Relaxed surfaces of Zr6Rh7Al16 (Fm-3m)

Miller indices refer to the conventional cell with roughly a = 12.4 Å. A slab's termination, or an adsorbate's site, needn't be the most stable one. Unless it was free, the lattice is the bulk crystal's, which may come from another functional.

A (111) slab (32 Al, 14 Rh and 12 Zr atoms), relaxed in RPBE with the first 29 atoms held:
58
Lattice="8.7814 0 0 -4.3907 7.6049 0 0 0 27.9686" pbc="T T F"
Al 0 1.664 6.37
Zr -1.624 4.132 6.41
Zr 1.624 4.132 6.41
Al -2.949 6.773 6.37
Al 2.949 6.773 6.37
Zr 0 6.946 6.41
Al 4.391 2.535 6.693
Rh 2.201 1.271 7.595
Rh 6.581 1.271 7.595
Rh 4.391 5.064 7.595
Al 0 0 8.631
Al 4.391 0.783 8.806
Al 2.873 3.411 8.806
Al 5.908 3.411 8.806
Zr 0 3.14 8.939
Zr -1.671 6.035 8.939
Zr 1.671 6.035 8.939
Al 2.103 1.214 10.332
Al 6.679 1.214 10.332
Al 4.391 5.177 10.332
Al 0 5.07 11.108
Rh 0 0 11.19
Rh 4.391 0 11.19
Rh -2.195 3.802 11.19
Rh 2.195 3.802 11.19
Al 4.391 2.535 11.273
Al 0 2.428 12.049
Al -2.288 6.391 12.049
Al 2.288 6.391 12.049
Zr 2.729 1.576 13.443
Zr 6.052 1.576 13.443
Zr 4.391 4.454 13.443
Al -1.529 4.187 13.602
Al 1.529 4.187 13.602
Al 0 6.835 13.602
Al 0 0 13.767
Rh 0 2.526 14.767
Rh -2.203 6.342 14.767
Rh 2.203 6.342 14.767
Al 0 5.07 15.746
Al 1.52 0.878 15.955
Al 7.261 0.878 15.955
Al 4.391 5.85 15.955
Zr 4.391 0.617 16.103
Zr 2.73 3.494 16.103
Zr 6.052 3.494 16.103
Al 0 2.617 17.518
Al -2.124 6.296 17.518
Al 2.124 6.296 17.518
Rh 0 5.07 18.212
Rh 2.192 1.265 18.334
Rh 6.59 1.265 18.334
Rh 4.391 5.074 18.334
Al 4.391 2.535 18.464
Al 0 0 18.561
Al -2.087 3.865 18.987
Al 2.087 3.865 18.987
Al 0 7.48 18.987

A (111) slab with H added as an adsorbate (32 Al, 1 H, 14 Rh and 12 Zr atoms), relaxed in RPBE with the first 29 atoms held:
59
Lattice="8.7814 0 0 -4.3907 7.6049 0 0 0 27.9686" pbc="T T F"
Al -2.089 3.864 6.482
Al 2.089 3.864 6.482
Al 0 7.482 6.482
Al 0 0 6.92
Al 4.391 2.535 7.009
Rh 2.192 1.265 7.14
Rh 6.59 1.265 7.14
Rh 4.391 5.074 7.14
Rh 0 5.07 7.249
Al 0 2.617 7.953
Al -2.124 6.296 7.953
Al 2.124 6.296 7.953
Zr 4.391 0.619 9.367
Zr 2.731 3.493 9.367
Zr 6.05 3.493 9.367
Al 1.523 0.879 9.522
Al 7.258 0.879 9.522
Al 4.391 5.846 9.522
Al 0 5.07 9.717
Rh 0 2.535 10.693
Rh -2.195 6.337 10.693
Rh 2.195 6.337 10.693
Al 0 0 11.703
Al -1.531 4.186 11.861
Al 1.531 4.186 11.861
Al 0 6.838 11.861
Zr 2.731 1.577 12.049
Zr 6.051 1.577 12.049
Zr 4.391 4.452 12.049
Al 0 2.436 13.423
Al -2.281 6.387 13.423
Al 2.281 6.387 13.423
Al 4.391 2.535 14.199
Rh 0 0 14.259
Rh -2.189 3.806 14.29
Rh 2.189 3.806 14.29
Rh 0 7.598 14.29
Al 0 5.07 14.378
Al 2.088 1.206 15.143
Al 6.693 1.206 15.143
Al 4.391 5.194 15.143
Zr 0 3.145 16.548
Zr -1.667 6.033 16.548
Zr 1.667 6.033 16.548
Al 4.391 0.788 16.658
Al 2.877 3.409 16.658
Al 5.904 3.409 16.658
Al 0 0 16.843
Rh 2.212 1.277 17.9
Rh 6.57 1.277 17.9
Rh 4.391 5.051 17.9
Al 4.391 2.535 18.767
Al 0 1.665 19.101
Zr -1.646 4.12 19.073
Zr 1.646 4.12 19.073
Al -2.949 6.773 19.101
Al 2.949 6.773 19.101
Zr 0 6.97 19.073
H 0 5.07 20.049

A (111) slab with H added as an adsorbate (32 Al, 1 H, 14 Rh and 12 Zr atoms), relaxed in RPBE with the first 29 atoms held:
59
Lattice="8.7814 0 0 -4.3907 7.6049 0 0 0 27.9686" pbc="T T F"
Al -2.089 3.864 6.482
Al 2.089 3.864 6.482
Al 0 7.482 6.482
Al 0 0 6.92
Al 4.391 2.535 7.009
Rh 2.192 1.265 7.14
Rh 6.59 1.265 7.14
Rh 4.391 5.074 7.14
Rh 0 5.07 7.249
Al 0 2.617 7.953
Al -2.124 6.296 7.953
Al 2.124 6.296 7.953
Zr 4.391 0.619 9.367
Zr 2.731 3.493 9.367
Zr 6.05 3.493 9.367
Al 1.523 0.879 9.522
Al 7.258 0.879 9.522
Al 4.391 5.846 9.522
Al 0 5.07 9.717
Rh 0 2.535 10.693
Rh -2.195 6.337 10.693
Rh 2.195 6.337 10.693
Al 0 0 11.703
Al -1.531 4.186 11.861
Al 1.531 4.186 11.861
Al 0 6.838 11.861
Zr 2.731 1.577 12.049
Zr 6.051 1.577 12.049
Zr 4.391 4.452 12.049
Al 0.009 2.436 13.429
Al -2.277 6.394 13.429
Al 2.286 6.39 13.397
Al 4.39 2.534 14.2
Rh -2.183 3.809 14.315
Rh 2.195 3.811 14.286
Rh 0.007 7.6 14.286
Rh 4.382 7.6 14.256
Al 0.009 5.075 14.371
Al 2.089 1.206 15.14
Al 6.693 1.221 15.141
Al 4.404 5.186 15.141
Zr 1.755 6.083 16.461
Zr -0.032 3.191 16.573
Zr -1.643 5.982 16.573
Al 4.392 0.762 16.67
Al 2.856 3.422 16.67
Al 5.854 3.38 16.668
Al 0.024 0.014 16.826
Rh 2.177 1.257 17.845
Rh 6.571 1.285 17.936
Rh 4.399 5.048 17.936
Al 4.295 2.48 18.778
Zr 1.533 4.209 19.028
Zr 0.021 6.828 19.028
Al 0.018 1.668 19.102
Al -2.938 6.786 19.102
Al 2.955 6.776 19.07
Zr -1.832 4.012 19.154
H 1.526 5.951 20.208
